Relaxed crystal structures

SrCu7O12 (Im-3), relaxed in r2SCAN:
{"group": "Im-3", "cell": {"a": 7.259}, "sites": [["Sr", "2a", 0, 0, 0], ["Cu", "6b", 0, 0.5, 0.5], ["Cu", "8c", 0.25, 0.25, 0.25], ["O", "24g", 0, 0.1752, 0.3157]]}

CuTaO3 (R-3c), relaxed in r2SCAN:
{"group": "R-3c", "cell": {"a": 5.193, "c": 14.132}, "sites": [["Cu", "6a", 0, 0, 0.25], ["Ta", "6b", 0, 0, 0], ["O", "18e", 0.3845, 0, 0.25]]}

Cu3Ti3O8 (R-3m), relaxed in r2SCAN:
{"group": "R-3m", "cell": {"a": 5.914, "c": 16.973}, "sites": [["Cu", "9e", 0.5, 0, 0], ["Ti", "9d", 0.5, 0, 0.5], ["O", "6c", 0, 0, 0.1076], ["O", "18h", 0.5116, 0.4884, 0.105]]}

Cu3Ti2TaO8 (C2/m), relaxed in r2SCAN:
{"group": "C2/m", "cell": {"a": 10.545, "b": 5.936, "c": 6.642, "beta": 121.34}, "sites": [["Cu", "2b", 0, 0.5, 0], ["Cu", "4e", 0.25, 0.25, 0], ["Ta", "2c", 0, 0, 0.5], ["Ti", "4f", 0.25, 0.25, 0.5], ["O", "4i", 0.1061, 0, 0.3208], ["O", "4i", 0.6244, 0, 0.317], ["O", "8j", 0.3499, 0.2649, 0.3183]]}

Cu8HfTa7O24 (P2), relaxed in r2SCAN:
{"group": "P2", "cell": {"a": 9.562, "b": 8.598, "c": 6.734, "beta": 90.8}, "sites": [["Cu", "1a", 0, 0.1548, 0], ["Cu", "1a", 0, 0.8439, 0], ["Cu", "1c", 0.5, 0.661, 0], ["Cu", "1c", 0.5, 0.3519, 0], ["Cu", "2e", 0.2179, -0.0054, 0.204], ["Cu", "2e", 0.7143, 0.507, 0.2046], ["Hf", "1b", 0, 0.201, 0.5], ["Ta", "1b", 0, 0.8017, 0.5], ["Ta", "1d", 0.5, 0.7052, 0.5], ["Ta", "1d", 0.5, 0.3013, 0.5], ["Ta", "2e", 0.2531, 0.0027, 0.7304], ["Ta", "2e", 0.7548, 0.5025, 0.7273], ["O", "2e", 0.1307, 0.9961, 0.4439], ["O", "2e", 0.6282, 0.5029, 0.445], ["O", "2e", 0.3203, -0.0072, 0.9829], ["O", "2e", 0.8147, 0.5086, 0.9841], ["O", "2e", 0.1039, 0.1617, 0.7702], ["O", "2e", 0.0968, 0.8383, 0.7609], ["O", "2e", 0.5938, 0.6663, 0.7601], ["O", "2e", 0.5932, 0.3431, 0.7603], ["O", "2e", 0.1356, 0.3431, 0.3792], ["O", "2e", 0.1307, 0.6651, 0.39], ["O", "2e", 0.6314, 0.8408, 0.3932], ["O", "2e", 0.6289, 0.1627, 0.3903]]}

Cu5Ta4O12 (C2/m), relaxed in r2SCAN:
{"group": "C2/m", "cell": {"a": 9.669, "b": 8.597, "c": 6.811, "beta": 88.8}, "sites": [["Cu", "4g", 0, 0.1582, 0], ["Cu", "4i", 0.2159, 0, 0.1982], ["Cu", "2b", 0, 0.5, 0], ["Ta", "4h", 0, 0.2015, 0.5], ["Ta", "4i", 0.2463, 0, 0.7084], ["O", "4i", 0.1318, 0, 0.4428], ["O", "4i", 0.3133, 0, 0.968], ["O", "8j", 0.0897, 0.1632, 0.7557], ["O", "8j", 0.1323, 0.3419, 0.3988]]}

Cu13Ta6Nb6O36 (C2/m), relaxed in r2SCAN:
{"group": "C2/m", "cell": {"a": 16.676, "b": 8.593, "c": 11.707, "beta": 90.17}, "sites": [["Cu", "2b", 0, 0.5, 0], ["Cu", "4g", 0, 0.1588, 0], ["Cu", "8j", 0.3331, 0.1535, 0.3331], ["Cu", "4i", 0.14, 0, 0.9225], ["Cu", "4i", 0.4715, 0, 0.2576], ["Cu", "4i", 0.8065, 0, 0.5892], ["Nb", "8j", 0.167, 0.2024, 0.1702], ["Nb", "4h", 0, 0.298, 0.5], ["Ta", "4i", 0.318, 0, 0.0701], ["Ta", "4i", 0.6578, 0, 0.4104], ["Ta", "4i", 0.9903, 0, 0.7415], ["O", "4i", 0.1921, 0, 0.0601], ["O", "4i", 0.5242, 0, 0.3949], ["O", "4i", 0.8577, 0, 0.7277], ["O", "4i", 0.4273, 0, 0.1156], ["O", "4i", 0.7628, 0, 0.4496], ["O", "4i", 0.0943, 0, 0.7845], ["O", "8j", 0.2837, 0.1626, 0.1903], ["O", "8j", 0.6168, 0.1629, 0.5247], ["O", "8j", 0.9502, 0.1625, 0.8573], ["O", "8j", 0.1758, 0.3406, 0.0453], ["O", "8j", 0.5087, 0.3386, 0.3763], ["O", "8j", 0.8422, 0.3411, 0.7088]]}

Cu16Ta3Nb12WO48 (C2), relaxed in r2SCAN:
{"group": "C2", "cell": {"a": 13.474, "b": 17.1, "c": 11.729, "beta": 125.51}, "sites": [["W", "2a", 0, 0.1015, 0], ["Nb", "2a", 0, 0.8992, 0], ["Nb", "4c", 0.2397, 0.0002, 0.2552], ["Nb", "2a", 0, 0.5998, 0], ["Ta", "2a", 0, 0.3998, 0], ["Nb", "4c", 0.2516, 0.3504, 0.4992], ["Nb", "4c", 0.2499, 0.1491, 0.5024], ["Nb", "4c", 0.2429, 0.4992, 0.2519], ["Nb", "4c", 0.4904, 0.2493, 0.7529], ["Ta", "4c", 0.4891, 0.7515, 0.7493], ["Cu", "4c", 0.2478, 0.0775, -0.0024], ["Cu", "4c", 0.2489, 0.9241, -0.0005], ["Cu", "2b", 0, 0.1722, 0.5], ["Cu", "2b", 0, 0.3259, 0.5], ["Cu", "2b", 0, 0.6735, 0.5], ["Cu", "2b", 0, 0.8272, 0.5], ["Cu", "4c", 0.9617, 0.0012, 0.2189], ["Cu", "4c", 0.9604, 0.5023, 0.2167], ["Cu", "4c", 0.2113, 0.2481, 0.719], ["Cu", "4c", 0.2117, 0.7505, 0.7185], ["O", "4c", 0.0349, 0.0042, 0.1272], ["O", "4c", 0.0356, 0.4982, 0.1282], ["O", "4c", 0.2845, 0.2498, 0.6279], ["O", "4c", 0.2879, 0.7504, 0.6306], ["O", "4c", 0.3952, 0.0051, 0.3124], ["O", "4c", 0.4018, 0.4982, 0.321], ["O", "4c", 0.6477, 0.2497, 0.8163], ["O", "4c", 0.649, 0.748, 0.819], ["O", "4c", 0.1709, 0.084, 0.0884], ["O", "4c", 0.1767, 0.9205, 0.0945], ["O", "4c", 0.1783, 0.5813, 0.0957], ["O", "4c", 0.1781, 0.4172, 0.0949], ["O", "4c", 0.4274, 0.3324, 0.5948], ["O", "4c", 0.4272, 0.1685, 0.5943], ["O", "4c", 0.431, 0.8314, 0.5989], ["O", "4c", 0.4301, 0.6677, 0.599], ["O", "4c", 0.0131, 0.1682, 0.1277], ["O", "4c", 0.0128, 0.8313, 0.1317], ["O", "4c", 0.0115, 0.6693, 0.1303], ["O", "4c", 0.0106, 0.3288, 0.1292], ["O", "4c", 0.2576, 0.4199, 0.6277], ["O", "4c", 0.2607, 0.0793, 0.6306], ["O", "4c", 0.2623, 0.9194, 0.6318], ["O", "4c", 0.2632, 0.5819, 0.6321]]}

Cu16Ta9Nb6WO48 (C2), relaxed in r2SCAN:
{"group": "C2", "cell": {"a": 13.494, "b": 17.147, "c": 11.709, "beta": 125.54}, "sites": [["W", "2a", 0, 0.0978, 0], ["Nb", "2a", 0, 0.8972, 0], ["Ta", "4c", 0.2371, -0.0007, 0.2534], ["Nb", "2a", 0, 0.6023, 0], ["Ta", "2a", 0, 0.4009, 0], ["Nb", "4c", 0.2461, 0.3502, 0.4954], ["Nb", "4c", 0.2476, 0.1493, 0.5001], ["Ta", "4c", 0.2398, 0.5002, 0.2504], ["Ta", "4c", 0.4879, 0.2499, 0.7478], ["Ta", "4c", 0.4906, 0.7485, 0.7569], ["Cu", "4c", 0.2477, 0.0775, -0.0024], ["Cu", "4c", 0.2488, 0.9241, -0.0009], ["Cu", "2b", 0, 0.1729, 0.5], ["Cu", "2b", 0, 0.3247, 0.5], ["Cu", "2b", 0, 0.6732, 0.5], ["Cu", "2b", 0, 0.8269, 0.5], ["Cu", "4c", 0.9623, 0.0011, 0.2207], ["Cu", "4c", 0.9598, 0.5021, 0.2164], ["Cu", "4c", 0.2103, 0.2485, 0.7178], ["Cu", "4c", 0.2117, 0.7502, 0.7192], ["O", "4c", 0.0364, 0.0009, 0.1301], ["O", "4c", 0.0364, 0.5005, 0.129], ["O", "4c", 0.2854, 0.2495, 0.6282], ["O", "4c", 0.2884, 0.7501, 0.6319], ["O", "4c", 0.3934, 0.0029, 0.3111], ["O", "4c", 0.3992, 0.5006, 0.3193], ["O", "4c", 0.6473, 0.2501, 0.8165], ["O", "4c", 0.6482, 0.7474, 0.8177], ["O", "4c", 0.1714, 0.0812, 0.0897], ["O", "4c", 0.1764, 0.9199, 0.0947], ["O", "4c", 0.1781, 0.582, 0.0964], ["O", "4c", 0.1786, 0.4191, 0.0966], ["O", "4c", 0.4259, 0.3312, 0.5939], ["O", "4c", 0.4269, 0.1687, 0.5946], ["O", "4c", 0.4291, 0.8306, 0.5972], ["O", "4c", 0.4282, 0.668, 0.5964], ["O", "4c", 0.0088, 0.1709, 0.1244], ["O", "4c", 0.0131, 0.8305, 0.1327], ["O", "4c", 0.012, 0.67, 0.1316], ["O", "4c", 0.0095, 0.3318, 0.129], ["O", "4c", 0.2587, 0.4187, 0.629], ["O", "4c", 0.2621, 0.0798, 0.6308], ["O", "4c", 0.2623, 0.9197, 0.6319], ["O", "4c", 0.2632, 0.5821, 0.6334]]}

Cu16Ta3Nb12WO48 (P2), relaxed in r2SCAN:
{"group": "P2", "cell": {"a": 11.644, "b": 8.545, "c": 11.728, "beta": 109.57}, "sites": [["W", "1a", 0, 0.2033, 0], ["Ta", "1a", 0, 0.8, 0], ["Ta", "2e", 0.9874, 0.5037, 0.2399], ["Nb", "1d", 0.5, 0.1991, 0.5], ["Nb", "1d", 0.5, 0.7991, 0.5], ["Nb", "2e", 0.2528, 0.7015, 0.7497], ["Nb", "2e", 0.2507, 0.2983, 0.749], ["Nb", "2e", 0.241, 0.0001, 0.9859], ["Nb", "2e", 0.7431, -0.0004, 0.4907], ["Nb", "2e", 0.4911, 0.4988, 0.7373], ["Cu", "2e", 0.2479, 0.1551, 0.2499], ["Cu", "2e", 0.2493, 0.8485, 0.2498], ["Cu", "1c", 0.5, 0.6526, 0], ["Cu", "1c", 0.5, 0.346, 0], ["Cu", "1b", 0, 0.6553, 0.5], ["Cu", "1b", 0, 0.3455, 0.5], ["Cu", "2e", 0.9618, 0.0028, 0.7428], ["Cu", "2e", 0.4608, 0.0041, 0.2438], ["Cu", "2e", 0.2114, 0.4975, 0.492], ["Cu", "2e", 0.7115, 0.5006, 0.9935], ["O", "2e", 0.0341, 0.0057, 0.908], ["O", "2e", 0.5364, -0.0002, 0.4074], ["O", "2e", 0.2851, 0.5, 0.6564], ["O", "2e", 0.7874, 0.5009, 0.1573], ["O", "2e", 0.3972, 0.0069, 0.0824], ["O", "2e", 0.9018, -0.0001, 0.5811], ["O", "2e", 0.6482, 0.4989, 0.8319], ["O", "2e", 0.1473, 0.4978, 0.3297], ["O", "2e", 0.1707, 0.1675, 0.0822], ["O", "2e", 0.1764, 0.8391, 0.0822], ["O", "2e", 0.6783, 0.1644, 0.5831], ["O", "2e", 0.678, 0.836, 0.5835], ["O", "2e", 0.4286, 0.664, 0.8327], ["O", "2e", 0.4278, 0.3369, 0.8328], ["O", "2e", 0.93, 0.6642, 0.3318], ["O", "2e", 0.9298, 0.3365, 0.3311], ["O", "2e", 0.0134, 0.3368, 0.8857], ["O", "2e", 0.0124, 0.6605, 0.8819], ["O", "2e", 0.5111, 0.3372, 0.38], ["O", "2e", 0.5115, 0.6617, 0.3801], ["O", "2e", 0.2599, 0.839, 0.6297], ["O", "2e", 0.2604, 0.1591, 0.6308], ["O", "2e", 0.7601, 0.8412, 0.1311], ["O", "2e", 0.7629, 0.1629, 0.1306]]}

Cu13Ta2Nb10O36 (C2/m), relaxed in r2SCAN:
{"group": "C2/m", "cell": {"a": 9.598, "b": 8.583, "c": 20.304, "beta": 89.79}, "sites": [["Cu", "2b", 0, 0.5, 0], ["Cu", "4g", 0, 0.1602, 0], ["Cu", "8j", 0.0028, 0.1528, 0.3342], ["Cu", "4i", 0.2176, 0, 0.0679], ["Cu", "4i", 0.219, 0, 0.4014], ["Cu", "4i", 0.2139, 0, 0.7335], ["Nb", "8j", 0.008, 0.2024, 0.169], ["Nb", "4h", 0, 0.2013, 0.5], ["Ta", "4i", 0.2392, 0, 0.9032], ["Nb", "4i", 0.2579, 0, 0.243], ["Nb", "4i", 0.2504, 0, 0.5746], ["O", "4i", 0.1339, 0, 0.1486], ["O", "4i", 0.1287, 0, 0.4807], ["O", "4i", 0.1264, 0, 0.8139], ["O", "4i", 0.3114, 0, 0.9901], ["O", "4i", 0.3182, 0, 0.3265], ["O", "4i", 0.3103, 0, 0.6582], ["O", "8j", 0.0978, 0.1637, 0.2543], ["O", "8j", 0.0933, 0.1626, 0.5862], ["O", "8j", 0.0883, 0.1637, 0.9186], ["O", "8j", 0.1389, 0.3411, 0.1326], ["O", "8j", 0.1319, 0.338, 0.4645], ["O", "8j", 0.1245, 0.3397, 0.7972]]}

Cu13Ta4Nb8O36 (C2/m), relaxed in r2SCAN:
{"group": "C2/m", "cell": {"a": 9.59, "b": 8.594, "c": 20.308, "beta": 89.73}, "sites": [["Cu", "2b", 0, 0.5, 0], ["Cu", "4g", 0, 0.1599, 0], ["Cu", "8j", 0.0036, 0.1526, 0.3344], ["Cu", "4i", 0.2177, 0, 0.0676], ["Cu", "4i", 0.2196, 0, 0.4015], ["Cu", "4i", 0.2134, 0, 0.7332], ["Nb", "8j", 0.0072, 0.2024, 0.1688], ["Nb", "4h", 0, 0.2011, 0.5], ["Ta", "4i", 0.2398, 0, 0.9028], ["Ta", "4i", 0.2566, 0, 0.2425], ["Nb", "4i", 0.2507, 0, 0.5744], ["O", "4i", 0.1347, 0, 0.1487], ["O", "4i", 0.1291, 0, 0.4808], ["O", "4i", 0.1265, 0, 0.8138], ["O", "4i", 0.3114, 0, 0.9898], ["O", "4i", 0.3183, 0, 0.3262], ["O", "4i", 0.3104, 0, 0.6581], ["O", "8j", 0.0988, 0.1622, 0.254], ["O", "8j", 0.0931, 0.1625, 0.5862], ["O", "8j", 0.088, 0.1636, 0.9185], ["O", "8j", 0.1381, 0.3412, 0.1329], ["O", "8j", 0.1318, 0.3381, 0.4645], ["O", "8j", 0.1256, 0.3401, 0.7969]]}

Cu7Ta2Nb3VO18 (C2/m), relaxed in r2SCAN:
{"group": "C2/m", "cell": {"a": 9.552, "b": 8.441, "c": 20.322, "beta": 88.92}, "sites": [["Cu", "4g", 0, 0.1549, 0], ["Cu", "8j", -0.0009, 0.1626, 0.3374], ["Cu", "4i", 0.507, 0, 0.3381], ["Cu", "4i", 0.2154, 0, 0.0687], ["Cu", "4i", 0.7846, 0, 0.2688], ["Cu", "4i", 0.2134, 0, 0.398], ["Nb", "8j", 0.987, 0.2035, 0.1661], ["Nb", "4i", 0.7417, 0, 0.0891], ["Ta", "4i", 0.2288, 0, 0.2421], ["Ta", "4i", 0.2479, 0, 0.561], ["V", "4h", 0, 0.1984, 0.5], ["O", "4i", 0.1225, 0, 0.1484], ["O", "4i", 0.8622, 0, 0.1855], ["O", "4i", 0.1263, 0, 0.4782], ["O", "4i", 0.3203, 0, 0.3226], ["O", "4i", 0.682, 0, 0.006], ["O", "4i", 0.3047, 0, 0.6526], ["O", "8j", 0.0829, 0.1678, 0.2532], ["O", "8j", 0.8999, 0.1649, 0.0793], ["O", "8j", 0.0927, 0.1646, 0.5829], ["O", "8j", 0.1236, 0.3372, 0.1293], ["O", "8j", 0.8546, 0.3414, 0.2007], ["O", "8j", 0.1291, 0.3364, 0.4684]]}

Cu16Ta3Nb12WO48 (Cm), relaxed in r2SCAN:
{"group": "Cm", "cell": {"a": 13.461, "b": 17.089, "c": 11.734, "beta": 125.62}, "sites": [["W", "2a", 0.2344, 0, 0.2528], ["Ta", "2a", 0.2586, 0, 0.7478], ["Ta", "4b", 0.2481, 0.1498, 0.5], ["Nb", "2a", 0.7391, 0, 0.255], ["Nb", "2a", 0.7571, 0, 0.7522], ["Nb", "4b", 0.4945, 0.2483, 0.7492], ["Nb", "4b", 0.0097, 0.249, 0.2446], ["Nb", "4b", 0.0028, 0.1018, -0.0039], ["Nb", "4b", 0.0007, 0.3989, -0.0014], ["Nb", "4b", 0.2486, 0.3508, 0.5034], ["Cu", "4b", 0.2495, 0.0766, -0.0003], ["Cu", "4b", 0.2508, 0.4231, 0.0008], ["Cu", "4b", 0, 0.1727, 0.5009], ["Cu", "4b", -0.0002, 0.3267, 0.4997], ["Cu", "2a", 0.9644, 0, 0.2195], ["Cu", "2a", 0.4592, 0, 0.2158], ["Cu", "4b", 0.2126, 0.2499, 0.7202], ["Cu", "2a", 0.0388, 0, 0.7819], ["Cu", "2a", 0.5378, 0, 0.7804], ["Cu", "4b", 0.2883, 0.2494, 0.2825], ["O", "2a", 0.0431, 0, 0.1341], ["O", "2a", 0.5372, 0, 0.1303], ["O", "4b", 0.2848, 0.249, 0.6279], ["O", "2a", 0.9656, 0, 0.8731], ["O", "2a", 0.4638, 0, 0.8708], ["O", "4b", 0.2136, 0.2487, 0.3717], ["O", "2a", 0.3863, 0, 0.3042], ["O", "2a", 0.8944, 0, 0.3102], ["O", "4b", 0.6549, 0.248, 0.8247], ["O", "2a", 0.5967, 0, 0.677], ["O", "2a", 0.0985, 0, 0.6796], ["O", "4b", 0.8537, 0.2498, 0.1867], ["O", "4b", 0.1796, 0.0826, 0.0981], ["O", "4b", 0.1782, 0.4185, 0.0955], ["O", "4b", 0.4287, 0.1668, 0.5962], ["O", "4b", 0.4289, 0.3308, 0.5971], ["O", "4b", 0.8229, 0.0816, 0.9055], ["O", "4b", 0.8221, 0.4187, 0.9049], ["O", "4b", 0.0706, 0.1673, 0.4035], ["O", "4b", 0.0716, 0.3316, 0.4043], ["O", "4b", 0.0096, 0.1681, 0.1286], ["O", "4b", 0.0111, 0.3312, 0.1305], ["O", "4b", 0.2607, 0.0807, 0.6325], ["O", "4b", 0.2623, 0.4198, 0.6338], ["O", "4b", 0.9896, 0.1709, 0.8674], ["O", "4b", 0.9885, 0.3302, 0.8679], ["O", "4b", 0.2396, 0.0785, 0.3735], ["O", "4b", 0.2404, 0.418, 0.3719]]}

Cu13Ta3Nb9O36 (P1), relaxed in r2SCAN:
{"group": "P1", "cell": {"a": 6.437, "b": 6.435, "c": 20.308, "alpha": 89.82, "beta": 89.82, "gamma": 83.58}, "sites": [["Cu", "1a", 0.5, 0.5, 0], ["Cu", "1a", 0.8398, 0.1592, 0.0002], ["Cu", "1a", 0.1604, 0.8387, 0.0003], ["Cu", "1a", 0.8507, 0.1562, 0.3346], ["Cu", "1a", 0.1565, 0.8505, 0.3345], ["Cu", "1a", 0.1505, 0.8437, 0.666], ["Cu", "1a", 0.8447, 0.1495, 0.666], ["Cu", "1a", 0.2177, 0.2173, 0.0678], ["Cu", "1a", 0.7825, 0.7816, 0.9323], ["Cu", "1a", 0.2198, 0.2195, 0.4018], ["Cu", "1a", 0.7814, 0.7804, 0.5988], ["Cu", "1a", 0.2145, 0.2135, 0.7338], ["Cu", "1a", 0.7868, 0.7865, 0.267], ["Ta", "1a", 0.8082, 0.2077, 0.1692], ["Ta", "1a", 0.2395, 0.2384, 0.9033], ["Ta", "1a", 0.7617, 0.7589, 0.0969], ["Nb", "1a", 0.2118, 0.8049, 0.1694], ["Nb", "1a", 0.1948, 0.7889, 0.8311], ["Nb", "1a", 0.79, 0.1937, 0.8311], ["Nb", "1a", 0.7991, 0.2009, 0.5003], ["Nb", "1a", 0.2019, 0.7984, 0.5003], ["Nb", "1a", 0.2597, 0.2579, 0.2438], ["Nb", "1a", 0.7424, 0.7413, 0.757], ["Nb", "1a", 0.2508, 0.2501, 0.575], ["Nb", "1a", 0.7502, 0.7492, 0.4257], ["O", "1a", 0.1325, 0.1343, 0.1487], ["O", "1a", 0.8662, 0.8651, 0.8516], ["O", "1a", 0.1293, 0.1285, 0.481], ["O", "1a", 0.8718, 0.8709, 0.5195], ["O", "1a", 0.1269, 0.1258, 0.8142], ["O", "1a", 0.8738, 0.8756, 0.1866], ["O", "1a", 0.3122, 0.3109, 0.9903], ["O", "1a", 0.689, 0.6881, 0.0102], ["O", "1a", 0.3196, 0.3195, 0.327], ["O", "1a", 0.6817, 0.6806, 0.6736], ["O", "1a", 0.3109, 0.3103, 0.6585], ["O", "1a", 0.6901, 0.6887, 0.3421], ["O", "1a", 0.9356, 0.2614, 0.2544], ["O", "1a", 0.2626, 0.9344, 0.2544], ["O", "1a", 0.0665, 0.7376, 0.7459], ["O", "1a", 0.7386, 0.0655, 0.7459], ["O", "1a", 0.931, 0.2557, 0.5865], ["O", "1a", 0.2566, 0.9302, 0.5865], ["O", "1a", 0.0701, 0.7438, 0.414], ["O", "1a", 0.7444, 0.0693, 0.414], ["O", "1a", 0.9246, 0.2511, 0.919], ["O", "1a", 0.2522, 0.9234, 0.919], ["O", "1a", 0.0759, 0.7475, 0.082], ["O", "1a", 0.7488, 0.0748, 0.082], ["O", "1a", 0.7996, 0.4784, 0.1331], ["O", "1a", 0.4814, 0.7974, 0.133], ["O", "1a", 0.2025, 0.5191, 0.8677], ["O", "1a", 0.5202, 0.2014, 0.8677], ["O", "1a", 0.7945, 0.4696, 0.4647], ["O", "1a", 0.4706, 0.7936, 0.4647], ["O", "1a", 0.2067, 0.5297, 0.5357], ["O", "1a", 0.5304, 0.206, 0.5358], ["O", "1a", 0.7847, 0.4636, 0.7975], ["O", "1a", 0.4646, 0.7837, 0.7975], ["O", "1a", 0.2166, 0.5352, 0.2031], ["O", "1a", 0.5378, 0.2131, 0.2034]]}
